Relaxed surfaces of Fe2CoAl (Immm)

Miller indices refer to the conventional cell with roughly a = 2.9 Å, b = 4.0 Å, c = 8.2 Å. A slab's termination, or an adsorbate's site, needn't be the most stable one. Unless it was free, the lattice is the bulk crystal's, which may come from another functional.

A (112) slab (4 Al, 4 Co and 8 Fe atoms, net moment 24.3 μB), relaxed in RPBE:
16
Lattice="4.8044 0 0 0.7891 4.9189 0 0 0 20.3744" pbc="T T F"
Al 4.742 3.423 7.01
Fe 2.433 4.649 7.096
Co 4.373 0.961 7.199
Fe 2.223 2.18 7.196
Fe 0.804 1.614 9.117
Al 3.057 0.369 9.173
Co 3.474 2.841 9.159
Fe 1.303 4.061 9.182
Al 2.175 2.296 11.202
Fe 4.718 3.522 11.193
Co 2.547 4.743 11.215
Fe 4.428 1.051 11.258
Fe 3.009 0.485 13.179
Co 0.86 1.704 13.176
Fe 3.588 2.935 13.278
Al 1.28 4.161 13.364

A (112) slab with H added as an adsorbate (8 Al, 8 Co, 16 Fe and 1 H atoms, net moment 48.6 μB), relaxed in RPBE with the first 16 atoms held:
33
Lattice="-4.0154 4.9189 0 -5.5935 -4.9189 0 0 0 20.3744" pbc="T T F"
Al -5.656 -1.496 5.76
Fe -7.965 -0.27 5.846
Fe -3.161 -0.27 5.846
Al -4.867 3.423 5.76
Co -6.025 -3.958 5.949
Fe -3.371 -2.739 5.946
Co -5.236 0.961 5.949
Fe -2.582 2.18 5.946
Fe -4.79 -3.305 7.867
Co -6.924 -2.078 7.909
Fe -4.291 -0.857 7.932
Al -6.552 0.369 7.923
Al -1.748 0.369 7.923
Fe -4.001 1.614 7.867
Co -6.134 2.841 7.909
Fe -3.502 4.061 7.932
Al -3.423 -2.622 9.941
Fe -5.679 -1.397 9.949
Al -2.627 2.297 9.939
Fe -5.961 -3.865 10.025
Co -7.85 -0.175 9.962
Co -3.043 -0.176 9.963
Fe -5.183 1.051 10.005
Fe -4.896 3.521 9.958
Fe -6.609 0.485 11.946
Fe -1.803 0.492 11.931
Co -3.93 1.741 11.916
Co -4.7 -3.173 11.964
Fe -6.82 -1.981 12.017
Al -4.337 -0.699 12.078
Fe -6.054 2.922 12.062
Al -3.537 4.194 12.109
H -7.264 1.85 12.929

A (112) slab with H added as an adsorbate (8 Al, 8 Co, 16 Fe and 1 H atoms, net moment 48.6 μB), relaxed in RPBE with the first 16 atoms held:
33
Lattice="-4.0154 4.9189 0 -5.5935 -4.9189 0 0 0 20.3744" pbc="T T F"
Al -5.656 -1.496 5.76
Fe -7.965 -0.27 5.846
Fe -3.161 -0.27 5.846
Al -4.867 3.423 5.76
Co -6.025 -3.958 5.949
Fe -3.371 -2.739 5.946
Co -5.236 0.961 5.949
Fe -2.582 2.18 5.946
Fe -4.79 -3.305 7.867
Co -6.924 -2.078 7.909
Fe -4.291 -0.857 7.932
Al -6.552 0.369 7.923
Al -1.748 0.369 7.923
Fe -4.001 1.614 7.867
Co -6.134 2.841 7.909
Fe -3.502 4.061 7.932
Fe -5.675 -1.398 9.932
Fe -4.895 3.522 9.939
Fe -5.969 -3.875 9.992
Al -3.428 -2.631 9.965
Co -7.85 -0.179 9.975
Co -3.034 -0.18 9.979
Fe -5.178 1.048 9.999
Al -2.633 2.29 9.954
Fe -6.596 0.504 11.919
Co -3.966 1.685 11.927
Co -4.755 -3.252 11.989
Fe -6.809 -1.961 12.006
Fe -1.776 0.514 11.969
Fe -6.022 2.948 12.022
Al -4.318 -0.772 12.109
Al -3.521 4.123 12.086
H -6.208 -3.332 12.946

A (112) slab (8 Al, 8 Co and 16 Fe atoms, net moment 48.5 μB), relaxed in RPBE with the first 16 atoms held:
32
Lattice="-4.0154 4.9189 0 -5.5935 -4.9189 0 0 0 20.3744" pbc="T T F"
Al -5.656 -1.496 5.76
Fe -7.965 -0.27 5.846
Fe -3.161 -0.27 5.846
Al -4.867 3.423 5.76
Co -6.025 -3.958 5.949
Fe -3.371 -2.739 5.946
Co -5.236 0.961 5.949
Fe -2.582 2.18 5.946
Fe -4.79 -3.305 7.867
Co -6.924 -2.078 7.909
Fe -4.291 -0.857 7.932
Al -6.552 0.369 7.923
Al -1.748 0.369 7.923
Fe -4.001 1.614 7.867
Co -6.134 2.841 7.909
Fe -3.502 4.061 7.932
Fe -5.676 -1.396 9.944
Al -2.628 2.298 9.95
Fe -4.887 3.523 9.943
Fe -5.971 -3.866 10.007
Al -3.417 -2.621 9.951
Co -7.851 -0.174 9.963
Co -3.046 -0.174 9.963
Fe -5.183 1.053 10.006
Co -4.73 -3.208 11.922
Fe -6.597 0.483 11.926
Fe -1.794 0.482 11.927
Co -3.943 1.711 11.92
Fe -6.81 -1.985 12.029
Fe -6.022 2.935 12.03
Al -4.31 -0.751 12.115
Al -3.521 4.168 12.115
